Relaxed structures from a DFT study of an adatom of Os on free-standing monolayer 2H-MoTe2

They can include metastable forms and reference structures, such as a clean host or a free molecule. Learned potentials proposed many of the starting structures, and made any amorphous part.

A slab (Mo36OsTe72, charge +2, net moment 4 μB), relaxed in r2SCAN+rVV10:
109
Lattice="21.2375 0 0 -10.6187 18.3922 0 0 0 20" pbc="T T F"
Te 7.075 2.049 7.549
Te 10.619 2.049 7.535
Te 14.164 2.048 7.549
Te 8.852 5.109 7.532
Te 12.387 5.11 7.532
Te -3.542 8.174 7.535
Te 3.543 8.173 7.535
Te 7.081 8.172 7.534
Te 10.62 8.173 7.531
Te 14.158 8.172 7.534
Te -5.309 11.24 7.535
Te -1.769 11.239 7.536
Te 1.77 11.239 7.536
Te 5.311 11.24 7.534
Te 8.857 11.239 7.55
Te 12.382 11.239 7.549
Te 0.001 14.31 7.536
Te -1.768 17.373 7.536
Te 1.769 17.374 7.535
Te 0.001 2.03 7.641
Te 3.545 2.045 7.562
Te 17.694 2.046 7.562
Te -1.773 5.1 7.563
Te 1.774 5.099 7.564
Te 5.312 5.105 7.551
Te 15.927 5.106 7.55
Te 0.001 8.163 7.551
Te -7.09 14.304 7.564
Te -3.552 14.312 7.55
Te 3.553 14.312 7.55
Te 7.09 14.305 7.562
Te 10.62 14.304 7.559
Te -8.862 17.377 7.636
Te -5.315 17.383 7.566
Te 5.316 17.383 7.563
Te 8.864 17.376 7.638
Mo 7.097 0.005 9.345
Mo 10.619 0.005 9.333
Mo 14.143 0.003 9.345
Mo 8.851 3.071 9.336
Mo 12.388 3.071 9.336
Mo -3.546 6.142 9.345
Mo 3.547 6.142 9.345
Mo 7.091 6.132 9.336
Mo 10.619 6.134 9.331
Mo 14.15 6.131 9.336
Mo -5.311 9.199 9.333
Mo -1.776 9.196 9.336
Mo 1.778 9.196 9.336
Mo 5.312 9.198 9.332
Mo 8.852 9.186 9.335
Mo 12.388 9.187 9.335
Mo 7.076 12.247 9.343
Mo 14.162 12.246 9.344
Mo -3.539 12.257 9.336
Mo 0 12.265 9.333
Mo 3.541 12.256 9.336
Mo -1.769 15.331 9.336
Mo 1.771 15.332 9.336
Mo 3.562 0.036 9.389
Mo 17.674 0.036 9.388
Mo 1.821 3.072 9.39
Mo 5.309 3.065 9.362
Mo 15.929 3.067 9.361
Mo 19.419 3.072 9.389
Mo 0.001 6.122 9.358
Mo 10.62 12.269 9.36
Mo -5.32 15.335 9.359
Mo 5.322 15.336 9.357
Mo 8.866 15.281 9.388
Mo 12.372 15.285 9.389
Mo -10.616 18.39 9.437
Te 7.099 2.049 11.144
Te 10.62 2.048 11.132
Te 14.14 2.049 11.143
Te 5.324 5.126 11.142
Te 8.857 5.112 11.134
Te 12.382 5.112 11.134
Te 15.915 5.126 11.142
Te -3.546 8.188 11.139
Te 0.001 8.186 11.136
Te 3.547 8.188 11.139
Te 7.08 8.173 11.132
Te 10.62 8.169 11.134
Te 14.159 8.173 11.132
Te -5.3 11.23 11.138
Te -1.766 11.241 11.133
Te 1.767 11.242 11.133
Te 5.302 11.23 11.138
Te 8.845 11.219 11.139
Te 12.393 11.22 11.141
Te -3.533 14.301 11.137
Te 0.001 14.306 11.132
Te 3.534 14.3 11.135
Te -1.754 17.37 11.138
Te 1.756 17.37 11.138
Te 3.573 2.061 11.195
Te 17.666 2.061 11.194
Te 0 2.177 11.199
Te -1.794 5.151 11.161
Te 1.795 5.151 11.162
Te -7.055 14.261 11.16
Te 7.056 14.262 11.16
Te 10.62 14.271 11.195
Te -8.733 17.301 11.213
Te 8.735 17.302 11.204
Te -5.261 17.374 11.159
Te 5.262 17.373 11.159
Os -0.003 0.004 12.469

A slab (Mo36OsTe72, charge +2, net moment 4 μB), relaxed in r2SCAN+rVV10:
109
Lattice="21.2375 0 0 -10.6187 18.3922 0 0 0 20" pbc="T T F"
Te 10.619 2.05 7.534
Te 14.162 2.049 7.548
Te 7.074 2.051 7.548
Te 8.851 5.11 7.53
Te 12.386 5.112 7.532
Te 15.927 5.107 7.549
Te -3.544 8.176 7.534
Te 0 8.164 7.549
Te 3.541 8.175 7.533
Te 7.08 8.175 7.532
Te 10.619 8.175 7.53
Te 14.156 8.173 7.534
Te -5.311 11.242 7.534
Te -1.772 11.24 7.535
Te 1.768 11.242 7.534
Te 5.31 11.242 7.533
Te 8.855 11.241 7.55
Te 12.38 11.242 7.548
Te -3.554 14.315 7.549
Te 0 14.311 7.535
Te 3.551 14.313 7.549
Te -1.77 17.374 7.534
Te 1.768 17.376 7.534
Te 0.001 2.03 7.64
Te 3.542 2.046 7.56
Te 17.692 2.049 7.561
Te -1.775 5.1 7.562
Te 1.773 5.102 7.561
Te 5.312 5.107 7.55
Te -7.093 14.307 7.564
Te 7.089 14.308 7.561
Te 10.62 14.306 7.559
Te -8.865 17.381 7.635
Te -5.316 17.385 7.564
Te 5.316 17.384 7.563
Te 8.864 17.379 7.639
Mo 7.095 0.008 9.343
Mo 10.616 0.006 9.332
Mo 14.143 0.003 9.344
Mo 8.851 3.072 9.335
Mo 12.387 3.074 9.335
Mo -3.547 6.145 9.344
Mo 3.546 6.143 9.343
Mo 7.09 6.135 9.334
Mo 10.616 6.135 9.33
Mo 14.151 6.131 9.335
Mo -1.776 9.196 9.335
Mo 1.776 9.2 9.335
Mo 5.309 9.199 9.331
Mo 8.851 9.187 9.334
Mo 12.387 9.192 9.334
Mo 15.924 9.2 9.332
Mo 14.161 12.247 9.343
Mo -3.541 12.261 9.335
Mo -0.003 12.266 9.331
Mo 3.541 12.257 9.334
Mo 7.075 12.251 9.342
Mo -1.77 15.331 9.335
Mo 1.769 15.335 9.335
Mo 0.002 0 9.44
Mo 3.561 0.038 9.387
Mo 17.673 0.041 9.387
Mo 1.82 3.075 9.388
Mo 5.305 3.066 9.36
Mo 15.926 3.069 9.36
Mo 19.419 3.071 9.387
Mo -0.002 6.123 9.356
Mo 10.618 12.27 9.359
Mo -5.323 15.337 9.357
Mo 5.318 15.336 9.356
Mo 8.867 15.282 9.387
Mo 12.369 15.291 9.387
Te 10.619 2.049 11.131
Te 14.138 2.05 11.142
Te 7.098 2.052 11.142
Te 5.324 5.127 11.139
Te 8.855 5.113 11.133
Te 12.381 5.115 11.133
Te 15.914 5.127 11.142
Te -3.548 8.19 11.137
Te 0 8.187 11.134
Te 3.545 8.189 11.137
Te 7.079 8.176 11.131
Te 10.619 8.17 11.133
Te 14.156 8.174 11.131
Te -5.302 11.232 11.137
Te -1.768 11.242 11.131
Te 1.765 11.244 11.131
Te 5.301 11.232 11.137
Te 8.843 11.221 11.138
Te 12.392 11.222 11.141
Te -3.535 14.304 11.135
Te 0 14.306 11.131
Te 3.532 14.301 11.134
Te -1.757 17.371 11.137
Te 1.754 17.372 11.137
Te 3.57 2.062 11.194
Te 17.664 2.064 11.193
Te 0.001 2.181 11.2
Te -1.795 5.152 11.159
Te 1.794 5.154 11.16
Te -7.058 14.264 11.158
Te 7.055 14.265 11.159
Te 10.619 14.273 11.194
Te -8.731 17.304 11.216
Te 8.732 17.303 11.204
Te -5.262 17.376 11.157
Te 5.262 17.375 11.158
Os -0.005 0.007 12.47

A slab (Mo36OsTe72, charge +2, net moment 2 μB), relaxed in r2SCAN+rVV10:
109
Lattice="21.2375 0 0 -10.6187 18.3922 0 0 0 20" pbc="T T F"
Te 7.075 2.05 7.55
Te 10.62 2.046 7.535
Te 8.85 5.109 7.529
Te 12.388 5.112 7.532
Te 15.929 5.105 7.547
Te -3.54 8.175 7.536
Te 0.003 8.161 7.55
Te 3.541 8.173 7.533
Te 7.081 8.175 7.534
Te 10.622 8.173 7.531
Te 14.157 8.173 7.536
Te -5.308 11.241 7.536
Te -1.772 11.238 7.537
Te 1.771 11.241 7.537
Te 5.314 11.239 7.533
Te 12.384 11.243 7.547
Te -3.551 14.314 7.548
Te 0.002 14.307 7.537
Te -1.77 17.371 7.533
Te 1.771 17.375 7.534
Te 0.004 2.028 7.639
Te 3.542 2.044 7.558
Te 14.163 2.048 7.551
Te 17.696 2.048 7.562
Te -1.774 5.098 7.564
Te 1.775 5.1 7.567
Te 5.314 5.103 7.552
Te 8.856 11.241 7.553
Te -7.091 14.306 7.567
Te 3.552 14.312 7.551
Te 7.092 14.309 7.562
Te 10.622 14.302 7.56
Te -8.862 17.381 7.637
Te -5.314 17.381 7.569
Te 5.319 17.38 7.561
Te 8.864 17.378 7.642
Mo 7.1 0.006 9.345
Mo 10.616 0 9.332
Mo 14.148 -0.002 9.344
Mo 8.855 3.072 9.335
Mo 12.385 3.075 9.335
Mo -3.548 6.143 9.345
Mo 3.552 6.145 9.345
Mo 7.092 6.135 9.335
Mo 10.615 6.131 9.33
Mo 14.155 6.128 9.335
Mo -5.31 9.197 9.333
Mo -1.77 9.194 9.336
Mo 1.778 9.197 9.336
Mo 5.307 9.196 9.333
Mo 8.855 9.185 9.335
Mo 12.385 9.195 9.335
Mo 14.164 12.244 9.345
Mo -3.54 12.263 9.336
Mo -0.002 12.262 9.333
Mo 3.547 12.254 9.336
Mo 7.073 12.253 9.344
Mo -1.767 15.33 9.336
Mo 1.769 15.336 9.336
Mo 0.003 0.001 9.44
Mo 3.564 0.041 9.39
Mo 17.669 0.041 9.388
Mo 1.822 3.069 9.389
Mo 5.303 3.06 9.361
Mo 15.929 3.068 9.36
Mo 19.425 3.068 9.389
Mo -0.003 6.121 9.359
Mo 10.622 12.265 9.361
Mo -5.317 15.329 9.36
Mo 5.32 15.335 9.358
Mo 8.871 15.279 9.388
Mo 12.368 15.291 9.39
Te 10.621 2.045 11.131
Te 14.139 2.048 11.139
Te 7.099 2.05 11.142
Te 5.326 5.123 11.14
Te 8.855 5.112 11.135
Te 12.383 5.115 11.133
Te 15.917 5.124 11.144
Te -3.544 8.188 11.138
Te 0.003 8.184 11.137
Te 3.545 8.187 11.141
Te 7.08 8.176 11.132
Te 10.621 8.168 11.134
Te 14.157 8.173 11.13
Te -5.298 11.23 11.139
Te -1.768 11.24 11.132
Te 1.769 11.242 11.132
Te 5.304 11.229 11.14
Te 8.844 11.22 11.138
Te 12.395 11.222 11.144
Te -3.53 14.302 11.139
Te 0.002 14.304 11.132
Te 3.532 14.3 11.134
Te -1.755 17.368 11.14
Te 1.757 17.371 11.138
Te 3.57 2.061 11.199
Te 17.667 2.064 11.194
Te 0.004 2.179 11.207
Te -1.795 5.148 11.161
Te 1.796 5.15 11.158
Te -7.058 14.263 11.159
Te 7.058 14.266 11.161
Te 10.622 14.27 11.196
Te -8.73 17.306 11.211
Te 8.733 17.303 11.202
Te -5.26 17.373 11.157
Te 5.265 17.373 11.162
Os 21.234 0 12.471

A slab (Mo36OsTe72, charge +2, net moment 6 μB), relaxed in r2SCAN+rVV10:
109
Lattice="21.2375 0 0 -10.6187 18.3922 0 0 0 20" pbc="T T F"
Te 10.621 2.047 7.442
Te 8.853 5.107 7.438
Te 12.389 5.107 7.438
Te -3.541 8.172 7.44
Te 3.545 8.172 7.439
Te 7.081 8.171 7.436
Te 10.621 8.172 7.434
Te 14.161 8.172 7.437
Te -5.308 11.241 7.439
Te -1.768 11.239 7.441
Te 1.772 11.239 7.44
Te 5.312 11.241 7.437
Te 8.855 11.237 7.449
Te 12.387 11.238 7.449
Te 0.002 14.31 7.443
Te 10.621 14.296 7.439
Te -1.768 17.373 7.447
Te 1.772 17.374 7.446
Te 0.002 2.032 7.517
Te 3.546 2.042 7.472
Te 7.079 2.045 7.452
Te 14.163 2.046 7.452
Te 17.696 2.042 7.473
Te -1.774 5.091 7.462
Te 1.778 5.091 7.462
Te 5.315 5.106 7.452
Te 15.927 5.106 7.452
Te 0.002 8.16 7.455
Te -7.088 14.31 7.466
Te -3.55 14.313 7.456
Te 3.554 14.314 7.456
Te 7.093 14.31 7.464
Te -8.867 17.38 7.53
Te -5.316 17.386 7.465
Te 5.32 17.386 7.464
Te 8.87 17.38 7.53
Mo 10.621 0.008 9.242
Mo 8.851 3.067 9.242
Mo 12.39 3.068 9.242
Mo -3.541 6.136 9.248
Mo 3.546 6.136 9.247
Mo 7.09 6.133 9.239
Mo 10.621 6.134 9.235
Mo 14.152 6.133 9.24
Mo -5.31 9.198 9.237
Mo -1.776 9.194 9.24
Mo 1.781 9.195 9.239
Mo 5.315 9.198 9.236
Mo 8.851 9.186 9.236
Mo 12.391 9.187 9.237
Mo 7.079 12.25 9.244
Mo 14.163 12.249 9.245
Mo -3.539 12.257 9.241
Mo 0.002 12.264 9.238
Mo 3.543 12.257 9.24
Mo -1.768 15.329 9.244
Mo 1.773 15.329 9.243
Mo 0.002 0.018 9.336
Mo 3.563 0.025 9.293
Mo 7.09 0.005 9.253
Mo 14.152 0.004 9.253
Mo 17.678 0.023 9.293
Mo 1.803 3.066 9.283
Mo 5.319 3.069 9.262
Mo 15.922 3.07 9.262
Mo 19.441 3.067 9.284
Mo 0.002 6.109 9.257
Mo 10.621 12.272 9.253
Mo -5.318 15.345 9.261
Mo 5.323 15.346 9.26
Mo 8.89 15.28 9.272
Mo 12.351 15.281 9.273
Te 10.621 2.049 11.041
Te 5.325 5.125 11.046
Te 8.857 5.112 11.038
Te 12.384 5.112 11.038
Te 15.917 5.125 11.046
Te -3.544 8.184 11.041
Te 0.003 8.177 11.035
Te 3.549 8.184 11.041
Te 7.082 8.174 11.037
Te 10.621 8.17 11.037
Te 14.16 8.174 11.037
Te -5.303 11.233 11.042
Te -1.765 11.239 11.037
Te 1.77 11.239 11.037
Te 5.307 11.233 11.041
Te 8.849 11.222 11.038
Te 12.392 11.222 11.039
Te -3.536 14.302 11.041
Te 0.003 14.304 11.04
Te 3.54 14.302 11.04
Te -1.756 17.37 11.044
Te 1.76 17.37 11.044
Te 7.099 2.049 11.052
Te 14.143 2.049 11.052
Te 3.575 2.063 11.09
Te 17.667 2.063 11.089
Te 0.003 2.155 11.137
Te -1.787 5.14 11.062
Te 1.791 5.14 11.061
Te -7.066 14.275 11.052
Te 7.07 14.275 11.051
Te 10.62 14.264 11.099
Te -8.773 17.308 11.102
Te 8.776 17.306 11.102
Te -5.268 17.374 11.072
Te 5.272 17.374 11.072
Os 10.62 18.373 12.566

A slab (Mo36OsTe72, charge +1, net moment 3 μB), relaxed in r2SCAN+rVV10:
109
Lattice="21.2375 0 0 -10.6187 18.3922 0 0 0 20" pbc="T T F"
Te 7.054 2.047 7.721
Te 10.607 2.044 7.685
Te 14.16 2.045 7.696
Te 17.702 2.045 7.732
Te -1.77 5.103 7.717
Te 5.3 5.086 7.721
Te 8.835 5.101 7.683
Te 12.375 5.103 7.666
Te 15.92 5.099 7.681
Te -3.538 8.178 7.656
Te 0.01 8.161 7.694
Te 3.543 8.166 7.691
Te 7.074 8.164 7.685
Te 10.607 8.166 7.666
Te 14.15 8.169 7.657
Te -5.306 11.24 7.656
Te -1.761 11.245 7.669
Te 1.783 11.243 7.682
Te 5.32 11.245 7.688
Te 8.851 11.24 7.696
Te 12.376 11.237 7.681
Te -7.084 14.308 7.716
Te -3.546 14.32 7.693
Te 0.01 14.315 7.683
Te 3.568 14.322 7.707
Te 7.112 14.325 7.738
Te 10.622 14.308 7.732
Te -1.775 17.378 7.691
Te 1.779 17.377 7.688
Te 5.342 17.389 7.738
Te 3.506 2.024 7.803
Te 1.771 5.078 7.753
Te -5.336 17.387 7.753
Te 8.892 17.396 7.84
Te -0.007 2.008 7.876
Te -8.885 17.383 7.877
Mo -5.311 9.195 9.449
Mo 7.096 0.001 9.512
Mo 10.622 0.001 9.482
Mo 14.149 0.007 9.499
Mo 5.303 3.062 9.55
Mo 8.846 3.067 9.491
Mo 12.379 3.071 9.476
Mo 15.92 3.071 9.506
Mo -0.003 6.137 9.519
Mo 3.549 6.146 9.512
Mo 7.079 6.127 9.491
Mo 10.612 6.127 9.468
Mo 14.143 6.131 9.46
Mo 17.675 6.157 9.471
Mo -1.774 9.2 9.465
Mo 1.776 9.201 9.482
Mo 5.312 9.198 9.482
Mo 8.849 9.185 9.476
Mo 12.381 9.183 9.46
Mo 14.169 12.229 9.471
Mo -3.538 12.257 9.464
Mo 0.007 12.265 9.47
Mo 3.55 12.264 9.485
Mo 7.081 12.25 9.499
Mo 10.619 12.251 9.506
Mo -5.306 15.32 9.518
Mo -1.762 15.33 9.482
Mo 1.777 15.335 9.485
Mo 5.329 15.338 9.524
Mo 3.567 -0.001 9.614
Mo 17.683 0.053 9.572
Mo 1.783 3.09 9.615
Mo 19.394 3.106 9.563
Mo 12.387 15.243 9.562
Mo 8.887 15.288 9.573
Mo 10.613 18.39 9.692
Te 14.157 8.173 11.249
Te 7.106 2.046 11.312
Te 10.621 2.046 11.278
Te 14.131 2.058 11.287
Te 5.324 5.131 11.312
Te 8.857 5.113 11.28
Te 12.381 5.116 11.266
Te 15.901 5.138 11.271
Te -1.829 5.209 11.311
Te 1.794 5.199 11.343
Te -3.554 8.201 11.26
Te -0.006 8.208 11.281
Te 3.547 8.203 11.29
Te 7.082 8.175 11.278
Te 10.621 8.164 11.265
Te -5.294 11.214 11.26
Te -1.766 11.242 11.26
Te 1.771 11.248 11.274
Te 5.305 11.231 11.287
Te 8.848 11.209 11.287
Te 12.4 11.201 11.27
Te -7.022 14.203 11.311
Te -3.514 14.283 11.281
Te 0.007 14.302 11.273
Te 3.535 14.302 11.289
Te 7.061 14.258 11.324
Te -5.22 17.346 11.343
Te -1.742 17.363 11.29
Te 1.76 17.371 11.287
Te 5.26 17.378 11.324
Te 3.563 2.057 11.391
Te 17.642 2.085 11.362
Te 10.627 14.236 11.361
Te -0.083 2.435 11.537
Te -8.551 17.101 11.538
Te 8.691 17.278 11.45
Os 0.128 0.071 12.344

A slab (Mo36OsTe72, charge +1, net moment 3 μB), relaxed in r2SCAN+rVV10:
109
Lattice="21.2375 0 0 -10.6187 18.3922 0 0 0 20" pbc="T T F"
Te 10.62 2.047 7.54
Te 8.852 5.111 7.537
Te 12.388 5.111 7.536
Te -3.54 8.175 7.539
Te 3.543 8.175 7.54
Te 7.083 8.174 7.54
Te 10.62 8.173 7.537
Te 14.158 8.174 7.54
Te -5.309 11.239 7.539
Te -1.769 11.24 7.543
Te 1.773 11.24 7.543
Te 5.312 11.239 7.54
Te 0.001 14.308 7.542
Te -1.768 17.373 7.539
Te 1.77 17.373 7.539
Te 0.002 2.034 7.63
Te 3.546 2.048 7.56
Te 7.078 2.05 7.552
Te 14.162 2.049 7.552
Te 17.694 2.047 7.56
Te -1.774 5.102 7.566
Te 1.777 5.102 7.566
Te 5.314 5.106 7.553
Te 15.927 5.106 7.552
Te 0.002 8.163 7.553
Te 8.856 11.239 7.553
Te 12.385 11.239 7.552
Te -7.088 14.304 7.565
Te -3.549 14.312 7.553
Te 3.552 14.312 7.553
Te 7.09 14.304 7.566
Te 10.62 14.3 7.56
Te -8.857 17.376 7.63
Te -5.312 17.38 7.565
Te 5.315 17.38 7.566
Te 8.859 17.377 7.63
Mo 7.095 0.005 9.346
Mo 10.62 0.002 9.335
Mo 14.145 0.004 9.345
Mo 8.854 3.073 9.338
Mo 12.386 3.073 9.338
Mo -3.548 6.143 9.346
Mo 3.552 6.143 9.346
Mo 7.088 6.132 9.338
Mo 10.621 6.131 9.334
Mo 14.153 6.131 9.338
Mo -5.308 9.197 9.335
Mo -1.772 9.195 9.339
Mo 1.776 9.196 9.339
Mo 5.312 9.196 9.336
Mo 8.855 9.19 9.338
Mo 12.386 9.19 9.338
Mo 7.076 12.248 9.346
Mo 14.164 12.247 9.345
Mo -3.542 12.26 9.339
Mo 0.002 12.263 9.336
Mo 3.545 12.259 9.339
Mo -1.768 15.332 9.339
Mo 1.771 15.332 9.339
Mo 0.002 0.001 9.42
Mo 3.566 0.039 9.384
Mo 17.674 0.039 9.384
Mo 1.817 3.069 9.384
Mo 5.309 3.065 9.36
Mo 15.931 3.066 9.36
Mo 19.424 3.069 9.384
Mo 0.002 6.122 9.359
Mo 10.62 12.264 9.36
Mo -5.317 15.333 9.358
Mo 5.32 15.333 9.359
Mo 8.871 15.287 9.384
Mo 12.369 15.286 9.383
Te 7.099 2.05 11.141
Te 10.62 2.047 11.132
Te 14.141 2.05 11.141
Te 5.325 5.123 11.142
Te 8.857 5.113 11.135
Te 12.385 5.113 11.135
Te 15.916 5.123 11.141
Te -3.544 8.187 11.139
Te 0.002 8.183 11.137
Te 3.547 8.187 11.139
Te 7.083 8.174 11.133
Te 10.621 8.168 11.135
Te 14.158 8.174 11.132
Te -5.301 11.23 11.139
Te -1.767 11.242 11.133
Te 1.77 11.242 11.133
Te 5.304 11.23 11.139
Te 8.846 11.222 11.141
Te 12.395 11.222 11.141
Te -3.532 14.302 11.137
Te 0.001 14.305 11.133
Te 3.534 14.302 11.137
Te -1.756 17.371 11.138
Te 1.758 17.371 11.139
Te 3.57 2.061 11.189
Te 17.67 2.062 11.189
Te 0.002 2.173 11.194
Te -1.793 5.147 11.156
Te 1.796 5.148 11.156
Te -7.058 14.265 11.156
Te 7.061 14.265 11.156
Te 10.62 14.272 11.189
Te -8.736 17.307 11.194
Te 8.74 17.307 11.195
Te -5.263 17.374 11.156
Te 5.266 17.374 11.156
Os 0.004 0.001 12.464

A slab (Mo36OsTe72, charge +1, net moment 1 μB), relaxed in r2SCAN+rVV10:
109
Lattice="21.2375 0 0 -10.6187 18.3922 0 0 0 20" pbc="T T F"
Te 3.545 2.047 7.615
Te 7.077 2.049 7.6
Te 10.62 2.047 7.583
Te 14.164 2.05 7.6
Te 17.696 2.046 7.616
Te -1.772 5.096 7.62
Te 1.775 5.097 7.619
Te 5.313 5.104 7.6
Te 8.853 5.111 7.579
Te 12.389 5.111 7.579
Te 15.928 5.104 7.6
Te -3.539 8.174 7.584
Te 0.002 8.16 7.602
Te 3.542 8.174 7.583
Te 7.083 8.174 7.583
Te 10.621 8.174 7.579
Te 14.158 8.174 7.584
Te -5.309 11.24 7.584
Te -1.77 11.24 7.588
Te 1.773 11.24 7.587
Te 5.312 11.24 7.583
Te 8.857 11.242 7.6
Te 12.384 11.242 7.6
Te -7.091 14.31 7.62
Te -3.552 14.314 7.602
Te 0.001 14.308 7.587
Te 3.554 14.314 7.601
Te 7.094 14.309 7.619
Te 10.62 14.303 7.616
Te -5.318 17.381 7.619
Te -1.769 17.373 7.584
Te 1.771 17.373 7.583
Te 5.32 17.381 7.619
Te 0.001 2.014 7.715
Te -8.874 17.387 7.714
Te 8.876 17.386 7.716
Mo 3.571 0.047 9.444
Mo 7.098 0.004 9.393
Mo 10.62 0.001 9.379
Mo 14.142 0.004 9.393
Mo 17.668 0.047 9.445
Mo 1.826 3.07 9.444
Mo 5.309 3.065 9.411
Mo 8.855 3.074 9.381
Mo 12.385 3.074 9.381
Mo 15.932 3.065 9.412
Mo 19.415 3.07 9.446
Mo -3.549 6.145 9.393
Mo 0.002 6.121 9.411
Mo 3.553 6.145 9.392
Mo 7.09 6.132 9.381
Mo 10.621 6.132 9.376
Mo 14.152 6.132 9.382
Mo -5.307 9.197 9.38
Mo -1.773 9.196 9.385
Mo 1.776 9.196 9.384
Mo 5.311 9.197 9.379
Mo 8.855 9.189 9.381
Mo 12.386 9.19 9.382
Mo -7.071 12.246 9.393
Mo 7.074 12.245 9.392
Mo -3.542 12.259 9.385
Mo 0.002 12.263 9.381
Mo 3.545 12.259 9.384
Mo 10.621 12.266 9.412
Mo -5.317 15.333 9.411
Mo -1.767 15.333 9.384
Mo 1.77 15.333 9.384
Mo 5.32 15.333 9.411
Mo 8.874 15.277 9.445
Mo 12.365 15.279 9.445
Mo 0.003 0.001 9.536
Te 10.62 2.047 11.175
Te 7.103 2.051 11.187
Te 14.137 2.051 11.187
Te 5.328 5.126 11.187
Te 8.858 5.114 11.178
Te 12.383 5.114 11.178
Te 15.913 5.127 11.188
Te -1.798 5.157 11.21
Te 1.802 5.157 11.21
Te -3.544 8.19 11.185
Te 0.002 8.186 11.184
Te 3.548 8.189 11.184
Te 7.083 8.174 11.175
Te 10.621 8.167 11.178
Te 14.158 8.174 11.175
Te -5.299 11.228 11.185
Te -1.767 11.242 11.178
Te 1.77 11.241 11.178
Te 5.302 11.227 11.184
Te 8.845 11.218 11.187
Te 12.396 11.218 11.188
Te -7.053 14.257 11.21
Te -3.529 14.301 11.184
Te 0.001 14.304 11.178
Te 3.531 14.3 11.183
Te 7.055 14.255 11.21
Te -5.252 17.375 11.21
Te -1.753 17.37 11.184
Te 1.755 17.37 11.185
Te 5.254 17.374 11.21
Te 3.577 2.065 11.252
Te 17.664 2.065 11.253
Te 0.003 2.235 11.297
Te 10.62 14.265 11.253
Te -8.682 17.277 11.298
Te 8.688 17.277 11.296
Os 0.003 0.002 12.421

A slab (Mo36OsTe72, charge +1, net moment 5 μB), relaxed in r2SCAN+rVV10:
109
Lattice="21.2375 0 0 -10.6187 18.3922 0 0 0 20" pbc="T T F"
Te 10.619 2.046 7.446
Te 8.851 5.109 7.443
Te 12.388 5.109 7.441
Te -3.541 8.174 7.443
Te 3.543 8.173 7.445
Te 7.081 8.173 7.442
Te 10.619 8.171 7.437
Te 14.158 8.173 7.442
Te -5.309 11.24 7.441
Te -1.771 11.24 7.447
Te 1.773 11.24 7.447
Te 5.312 11.24 7.443
Te 0.001 14.309 7.448
Te 10.619 14.293 7.447
Te 0.001 2.029 7.525
Te 3.542 2.042 7.481
Te 7.078 2.047 7.458
Te 14.16 2.047 7.458
Te 17.694 2.043 7.472
Te -1.776 5.093 7.469
Te 1.779 5.092 7.469
Te 5.314 5.105 7.456
Te 15.925 5.105 7.454
Te 0.002 8.159 7.458
Te 8.852 11.238 7.452
Te 12.386 11.238 7.451
Te -7.092 14.311 7.471
Te -3.551 14.315 7.46
Te 3.553 14.314 7.461
Te 7.093 14.311 7.471
Te -8.867 17.383 7.535
Te -5.318 17.385 7.471
Te -1.771 17.374 7.452
Te 1.773 17.374 7.451
Te 5.32 17.384 7.472
Te 8.872 17.384 7.538
Mo 10.62 0.004 9.244
Mo 8.854 3.07 9.245
Mo 12.385 3.071 9.244
Mo 7.086 6.132 9.242
Mo 10.62 6.132 9.237
Mo 14.153 6.132 9.241
Mo 17.689 6.139 9.249
Mo -5.31 9.197 9.238
Mo -1.774 9.193 9.242
Mo 1.775 9.194 9.243
Mo 5.313 9.197 9.24
Mo 8.854 9.189 9.239
Mo 12.385 9.189 9.238
Mo 14.163 12.249 9.247
Mo -3.545 12.26 9.243
Mo 0.001 12.263 9.241
Mo 3.546 12.259 9.244
Mo 7.076 12.25 9.248
Mo -1.768 15.33 9.247
Mo 1.77 15.331 9.247
Mo 0.004 0.016 9.344
Mo 3.562 0.024 9.298
Mo 7.087 0.006 9.256
Mo 14.152 0.005 9.255
Mo 17.678 0.032 9.295
Mo 1.798 3.069 9.29
Mo 5.316 3.069 9.266
Mo 15.925 3.068 9.263
Mo 19.436 3.063 9.284
Mo 0.003 6.11 9.261
Mo 3.549 6.137 9.251
Mo 10.62 12.263 9.255
Mo -5.318 15.343 9.264
Mo 5.321 15.341 9.265
Mo 8.89 15.286 9.278
Mo 12.348 15.288 9.275
Te 10.62 2.048 11.041
Te 14.141 2.051 11.049
Te 5.325 5.124 11.048
Te 8.856 5.114 11.038
Te 12.384 5.114 11.038
Te 15.914 5.124 11.046
Te -3.545 8.185 11.041
Te 0.001 8.177 11.039
Te 3.547 8.185 11.042
Te 7.083 8.175 11.036
Te 10.62 8.169 11.037
Te 14.156 8.175 11.034
Te -5.305 11.232 11.042
Te -1.769 11.24 11.036
Te 1.77 11.24 11.037
Te 5.307 11.232 11.043
Te 8.847 11.222 11.04
Te 12.392 11.221 11.04
Te -3.536 14.302 11.042
Te 0.001 14.303 11.041
Te 3.537 14.302 11.043
Te -1.758 17.37 11.045
Te 1.76 17.371 11.046
Te 3.572 2.064 11.092
Te 7.099 2.051 11.051
Te 17.665 2.065 11.094
Te -0.004 2.161 11.137
Te -1.79 5.14 11.058
Te 1.792 5.143 11.064
Te -7.07 14.275 11.05
Te 7.071 14.275 11.054
Te 10.62 14.26 11.097
Te -8.769 17.304 11.109
Te 8.771 17.31 11.102
Te -5.269 17.372 11.073
Te 5.273 17.374 11.071
Os 10.616 18.376 12.563
